Relaxed surfaces of MgNi3O7 (P-1)

Miller indices refer to the conventional cell with roughly a = 7.4 Å, b = 7.4 Å, c = 5.6 Å, alpha = 100.9°, beta = 112.3°, gamma = 120.0°. A slab's termination, or an adsorbate's site, needn't be the most stable one. Unless it was free, the lattice is the bulk crystal's, which may come from another functional.

A (001) slab (6 Mg, 18 Ni and 42 O atoms), relaxed in r2SCAN with the first 22 atoms held:
66
Lattice="7.3456 0 0 -3.6197 6.4325 0 0 0 27.4207" pbc="T T F"
O 2.074 1.643 11.999
O 4.314 3.726 12.012
O 1.6 4.645 11.997
O 3.703 6.31 12.03
O 4.724 0.881 12.061
O -0.523 2.688 12.054
O -0.985 5.428 12.073
Ni 3.158 0.534 12.979
Ni 0.522 1.462 12.96
Ni 5.263 2.389 13.012
Mg 2.65 3.305 13.006
Ni 0.037 4.221 13
Ni 2.142 6.076 13.033
Ni -2.568 5.149 13.052
O 6.285 1.182 13.939
O 1.597 0.301 13.981
O 3.699 1.966 14.015
O 0.986 2.884 14
O -1.523 3.922 13.958
O 3.226 4.967 14.012
O 0.576 5.73 13.95
Mg 2.112 1.742 15.424
O 1.765 0.251 7.224
O 6.132 1.266 7.198
O 3.094 4.577 7.157
O 3.673 1.995 7.317
O 1.038 2.91 7.275
O -1.568 3.891 7.272
O 0.537 5.69 7.287
Mg 3.696 6.313 7.909
Ni 4.706 0.801 8.241
Ni 2.093 1.703 8.25
Ni -0.534 2.633 8.215
Ni 4.201 3.544 8.178
Ni 1.573 4.448 8.177
Ni -1.021 5.398 8.241
O 0.522 1.477 9.143
O 3.125 0.479 9.201
O 5.239 2.326 9.169
O 2.649 3.31 9.206
O 0.014 4.157 9.158
O -2.623 5.022 9.158
O 2.1 5.929 9.154
Mg 3.196 4.887 10.532
O 3.247 0.537 16.887
O 0.508 1.479 16.878
O 2.611 3.105 16.936
O -2.639 4.853 16.904
O 5.269 2.243 16.978
O 0.023 4.116 16.969
O 2.122 5.945 16.952
Mg 1.562 0.111 17.797
Ni 6.297 1.044 17.9
Ni 1.057 2.88 17.941
Ni -1.541 3.758 17.886
Ni 3.152 4.687 17.853
Ni 0.568 5.638 17.905
Ni 3.685 1.942 17.954
O 4.731 0.727 18.869
O 2.129 1.73 18.913
O -0.504 2.548 18.876
O 4.238 3.495 18.94
O 1.596 4.421 18.854
O -1.008 5.231 18.948
O 3.641 6.167 18.926
Mg -2.595 5.039 19.994

A (1-32) slab (12 Mg, 36 Ni and 84 O atoms), relaxed in r2SCAN:
132
Lattice="6.4296 0 0 2.0426 17.6907 0 0 0 24.6979" pbc="T T F"
O 1.599 1.084 6.511
O 2.781 3.418 6.952
O 4.023 5.855 7.079
O 5.341 8.395 7.081
O 6.486 10.705 7.14
Mg 2.075 17.653 7.086
O 7.716 13.269 7.188
Ni 1.195 2.539 7.285
O 1.929 6.995 7.314
O 2.519 15.697 7.299
Ni 2.401 5.051 7.362
Ni 3.675 7.531 7.379
Mg 7.306 8.86 7.44
Ni 4.825 10.082 7.397
Ni 7.313 15.035 7.416
O 5.916 1.868 7.496
O 0.674 4.351 7.472
O 3.056 9.365 7.464
O 4.376 11.868 7.526
Ni 6.154 12.527 7.475
O 5.608 14.268 7.506
O 6.679 16.767 7.454
O 1.12 2.556 9.122
O 2.294 4.985 9.219
O 3.635 7.705 9.175
O 4.73 10.148 9.211
O 7.256 15.174 9.217
O 8.365 17.636 9.202
Ni 5.862 1.783 9.312
Ni 0.56 4.34 9.307
Mg 1.764 6.879 9.297
Ni 3.023 9.413 9.35
O 5.979 12.601 9.274
Mg 2.894 15.755 9.286
Ni 6.665 16.973 9.296
Ni 4.233 11.919 9.377
O 3.805 13.758 9.396
Ni 5.506 14.395 9.388
O 4.134 1.046 9.479
O 5.329 3.545 9.484
O 6.364 6.058 9.503
O 1.287 8.8 9.451
O 2.514 11.216 9.49
O 4.919 16.171 9.494
O 5.754 1.816 11.216
O 0.583 4.396 11.188
O 2.905 9.398 11.193
O 5.485 14.538 11.211
O 6.584 17.022 11.187
Ni 4.033 1.086 11.337
Mg 2.625 4.885 11.322
Ni 6.389 6.164 11.325
O 1.663 6.817 11.285
Ni 1.196 8.68 11.342
Ni 2.378 11.208 11.338
O 4.116 11.822 11.268
O 3.57 2.95 11.36
Ni 5.278 3.588 11.351
Mg 3.611 13.747 11.366
O 3.137 15.658 11.447
Ni 4.882 16.263 11.369
O 2.31 0.367 11.482
O 4.658 5.38 11.498
O 5.9 7.946 11.507
O 7.121 10.438 11.49
O 1.769 12.923 11.51
O 5.263 3.719 13.188
O 6.341 6.204 13.208
O 1.131 8.695 13.191
O 2.374 11.261 13.2
O 4.722 16.275 13.216
Ni 2.15 0.379 13.329
O 3.894 0.983 13.251
Mg 3.421 2.895 13.332
Ni 1.754 13.054 13.347
O 3.462 13.691 13.338
O 2.916 4.82 13.43
Ni 4.654 5.433 13.36
Ni 5.836 7.962 13.355
O 5.369 9.825 13.413
Ni 7.072 10.477 13.373
Mg 4.407 11.757 13.376
Ni 2.999 15.556 13.361
O 1.547 2.103 13.486
O 4.127 7.244 13.504
O 6.449 12.245 13.51
O 7.708 14.826 13.482
O 2.49 17.31 13.511
O 2.113 0.47 15.204
O 4.518 5.426 15.208
O 5.745 7.842 15.247
O 7.097 10.583 15.195
O 1.703 13.096 15.214
O 2.898 15.596 15.219
Ni 1.526 2.247 15.31
O 3.227 2.884 15.302
Ni 2.799 4.723 15.321
Ni 4.009 7.229 15.348
Mg 4.137 0.887 15.412
O 1.052 4.041 15.423
Mg 5.268 9.762 15.401
Ni 6.472 12.302 15.39
Ni 7.599 14.859 15.385
Ni 2.41 17.359 15.402
O 6.206 1.468 15.481
O 2.302 6.494 15.487
O 3.397 8.936 15.523
O 4.737 11.656 15.479
O 7.139 16.696 15.496
O 5.912 14.086 15.576
O 1.424 2.374 17.192
Ni 0.878 4.115 17.223
O 2.656 4.774 17.172
O 3.976 7.276 17.234
O 6.358 12.291 17.226
O 7.546 14.774 17.202
O 2.395 17.565 17.243
Ni 6.148 1.607 17.282
Ni 2.207 6.559 17.301
Mg 6.155 7.782 17.258
Ni 3.357 9.11 17.319
Ni 4.631 11.591 17.336
O 4.513 0.944 17.399
O 5.103 9.647 17.384
Ni 5.837 14.103 17.413
O 5.745 3.372 17.51
O 6.976 5.937 17.558
O 1.691 8.247 17.617
O 3.009 10.786 17.619
Mg 7 16.679 17.612
O 4.251 13.223 17.746
O 5.433 15.558 18.187

A (1-11) slab (6 Mg, 18 Ni and 42 O atoms), relaxed in r2SCAN with the first 28 atoms held:
66
Lattice="7.4337 0 0 -0.4363 8.5024 0 0 0 26.6492" pbc="T T F"
O 5.876 2.683 11.191
Ni 6.413 4.447 11.31
O 6.879 6.272 11.33
O 3.119 3.354 11.725
Mg 3.752 5.228 11.794
O 4.385 7.101 11.862
O 0.624 4.183 12.258
Ni 1.09 6.008 12.278
O 1.627 7.773 12.397
O 5.479 4.93 12.812
O 6.882 0.015 12.921
Ni 5.895 6.716 12.856
O 2.554 5.673 13.311
Ni 3.235 7.468 13.336
O 4.203 0.718 13.421
Mg 2.129 3.59 13.602
O 0.055 6.462 13.782
O 1.705 1.508 13.893
Ni 0.587 8.215 13.867
Ni 5.797 0.464 14.347
O 4.81 7.166 14.283
O 6.213 2.25 14.392
O 2.195 7.91 14.806
Ni 3.168 1.172 14.926
O 3.634 2.997 14.946
O 7.307 0.08 15.341
Mg 0.507 1.953 15.41
O 1.14 3.826 15.478
O 3.061 0.396 7.968
O 5.225 7.525 8.127
Mg -0.43 8.415 8.19
O 0.584 1.779 8.297
O 5.331 2.467 8.82
O 1.678 8.19 8.754
Ni 4.811 0.434 8.91
Ni 2.161 1.489 9.236
O 2.692 3.276 9.288
Ni 6.924 2.204 9.746
O 0.011 4.003 9.803
O 6.392 0.427 9.858
Mg 5.359 6.832 10.026
O 3.729 1.242 10.203
Ni 4.284 2.973 10.242
O 4.958 4.805 10.262
O 1.094 1.949 10.671
Ni 1.613 3.738 10.722
O 2.018 5.549 10.782
Mg 6.364 6.61 15.713
O 4.787 0.943 15.836
Ni 5.288 2.746 15.898
O 5.862 4.565 15.998
O 2.24 1.654 16.426
Ni 2.663 3.446 16.475
O 3.224 5.257 16.552
O 6.765 2.503 16.928
Ni -0.005 4.199 16.943
O 0.541 6.018 16.95
O 4.24 3.194 17.397
Ni 4.764 4.986 17.535
O 5.509 6.692 17.534
O 1.568 3.899 17.903
Ni 2.167 5.647 18.019
O 6.369 4.623 18.435
Ni 7.02 6.334 18.489
O 3.655 5.438 18.893
O 1.091 6.291 19.319

A (-111) slab (6 Mg, 18 Ni and 42 O atoms), relaxed in r2SCAN with the first 25 atoms held:
66
Lattice="7.4337 0 0 0.5065 7.4906 0 0 0 27.0881" pbc="T T F"
Ni 6.331 4.051 11.233
O 7.316 2.462 11.264
O 0.492 4.879 11.72
O 2.461 1.732 11.841
Ni 1.527 3.308 11.766
O 5.387 1.057 12.428
Mg 4.188 2.637 12.393
O 2.99 4.217 12.359
O 5.916 3.542 12.946
Ni 6.85 1.966 13.021
O 0.451 0.395 13.067
O 1.061 2.812 13.522
Ni 2.045 1.223 13.554
O 3.636 7.219 13.616
Ni 4.705 0.564 14.154
O 3.555 2.082 14.184
O 6.252 6.52 14.198
Mg 2.566 3.955 14.445
O 6.313 1.391 14.693
O 1.576 5.829 14.707
Ni 7.86 7.347 14.737
O 1.495 0.692 15.275
Ni 3.086 6.687 15.337
O 4.07 5.099 15.368
O 4.173 0.025 15.824
O 2.961 0.155 7.313
O 6.115 6.643 7.668
Ni 4.718 0.76 7.82
Mg 7.428 0.019 8.079
O 2.041 0.865 8.136
O 6.176 1.542 8.308
O 1.673 5.913 8.37
Ni 3.167 6.76 8.929
O 4.196 5.226 8.975
Ni 5.791 6.091 9.432
O 6.877 4.596 9.493
O 4.237 0.142 9.56
Ni 1.016 5.433 10.042
O 7.343 6.96 9.974
O 2.067 3.88 10.098
Mg 5.853 1.294 10.335
O 4.813 3.192 10.603
Ni 3.669 4.708 10.648
O 2.615 6.241 10.601
O 5.265 5.552 11.159
Ni 5.752 5.94 15.874
O 6.716 4.411 15.983
O 7.192 6.901 16.402
O 2.134 3.711 16.501
Mg 0.966 5.359 16.656
O 4.67 3.061 17.11
Ni 3.621 4.572 17.113
O 2.745 6.226 17.12
O 7.298 2.307 17.563
O 5.206 5.477 17.628
Ni 6.276 3.863 17.674
Mg 4.271 7.425 17.866
O 2.685 1.565 18.245
Ni 1.486 3.023 18.187
O 0.4 4.51 18.348
Ni 4.127 2.465 18.757
O 3.03 3.956 18.775
O 5.109 0.951 18.917
Ni 6.713 1.777 19.241
O 5.672 3.281 19.377
O 0.82 2.322 19.749

A (001) slab (12 Mg, 36 Ni and 84 O atoms), relaxed in r2SCAN:
132
Lattice="7.381 0 0 -0.1764 12.8032 0 0 0 28.8298" pbc="T T F"
Mg 0.847 11.624 7.492
O 5.362 6.775 8.532
O 2.4 7.778 8.498
O 1.638 0.264 8.602
O 6.207 1.281 8.623
O 5.705 3.964 8.616
O 3.027 4.657 8.558
O 0.471 5.78 8.601
O 4.613 9.49 8.64
O 1.92 10.422 8.599
O 6.726 11.179 8.625
O 3.602 2.098 8.664
O 0.979 3.046 8.659
O 7.221 8.571 8.653
O 4.046 12.185 8.667
Mg 3.597 6.384 9.283
Ni 6.237 5.492 9.536
Ni 0.929 7.318 9.512
Ni 3.028 9.153 9.525
Ni 4.693 0.919 9.595
Ni 2.05 1.844 9.619
Ni 6.78 2.768 9.571
Ni 4.132 3.655 9.581
Ni 1.493 4.567 9.586
Ni 5.681 8.232 9.585
Ni 5.1 10.982 9.63
Mg 7.359 0.016 9.735
Ni 0.372 10.04 9.668
Ni 2.48 11.89 9.652
O 2.56 3.34 10.54
O 7.28 4.294 10.51
O 4.705 5.138 10.469
O 1.954 6.152 10.495
O 6.738 7.016 10.493
O 4.028 8 10.5
O 1.493 8.785 10.544
O 3.556 10.665 10.543
O 3.108 0.618 10.569
O 0.439 1.678 10.648
O 5.241 2.401 10.578
O 6.178 9.767 10.578
O 0.993 11.474 10.637
O 5.477 12.544 10.654
Mg 2.548 7.532 11.934
Mg 6.25 1.318 12.051
O 3.106 9.127 13.348
O 3.513 6.462 13.425
O 0.96 7.19 13.375
O 5.659 8.249 13.43
O 0.233 10.213 13.366
O 7.281 0.099 13.455
O 4.731 0.839 13.465
O 2.05 1.859 13.51
O 6.848 2.734 13.467
O 4.024 3.767 13.453
O 1.432 4.583 13.501
O 6.198 5.518 13.468
O 5.04 11.016 13.464
O 2.425 11.959 13.459
Mg 1.406 8.875 14.316
Ni 6.124 9.79 14.35
Ni 3.102 0.646 14.449
Ni 2.517 3.387 14.427
Ni 7.26 4.302 14.44
Ni 4.621 5.228 14.382
Ni 1.967 6.117 14.447
Ni 6.708 7.042 14.39
Ni 4.071 7.958 14.403
Ni 3.486 10.698 14.381
Ni 0.842 11.633 14.357
Ni 0.464 1.555 14.48
Mg 5.182 2.47 14.514
Ni 5.57 12.514 14.473
O 5.156 6.762 15.329
O 4.538 9.485 15.32
O 1.548 0.329 15.366
O 0.929 3.095 15.4
O 3.075 4.882 15.405
O 0.389 5.826 15.362
O 2.564 7.578 15.377
O 7.121 8.61 15.363
O 1.856 10.505 15.365
O 6.688 11.246 15.374
O 3.986 12.188 15.371
O 6.355 1.131 15.464
O 3.482 2.217 15.482
O 5.628 4.154 15.455
Mg 0.338 10.026 16.778
Mg 4.039 3.813 16.896
O 6.149 9.666 18.182
O 0.934 11.603 18.176
O 5.418 12.674 18.193
O 3.032 0.679 18.287
O 0.41 1.577 18.252
O 5.095 2.56 18.286
O 2.56 3.344 18.329
O 7.231 4.329 18.337
O 4.634 5.193 18.335
O 6.689 7.05 18.32
O 4.028 8.004 18.29
O 1.347 8.943 18.252
O 3.48 10.726 18.261
O 1.883 6.206 18.361
Mg 6.61 11.328 19.095
Ni 1.488 0.363 19.199
Ni 6.216 1.304 19.162
Ni 0.907 3.113 19.244
Ni 5.094 6.778 19.244
Ni 2.456 7.689 19.248
Ni 4.537 9.501 19.21
Ni 1.895 10.425 19.235
Ni 3.932 12.257 19.178
Ni 3.559 2.191 19.305
Ni 5.659 4.026 19.318
Ni 0.35 5.852 19.294
Ni 7.189 8.576 19.258
Mg 2.991 4.96 19.547
O 7.242 0.165 20.205
O 4.668 0.922 20.231
O 1.975 1.854 20.19
O 6.748 2.774 20.177
O 6.116 5.564 20.229
O 0.883 7.381 20.214
O 5.609 8.299 20.171
O 2.986 9.246 20.166
O 0.381 10.063 20.207
O 4.95 11.081 20.228
O 2.365 11.962 20.163
O 4.188 3.567 20.332
O 1.226 4.57 20.297
O 3.561 6.687 20.272
Mg 5.564 12.523 21.338
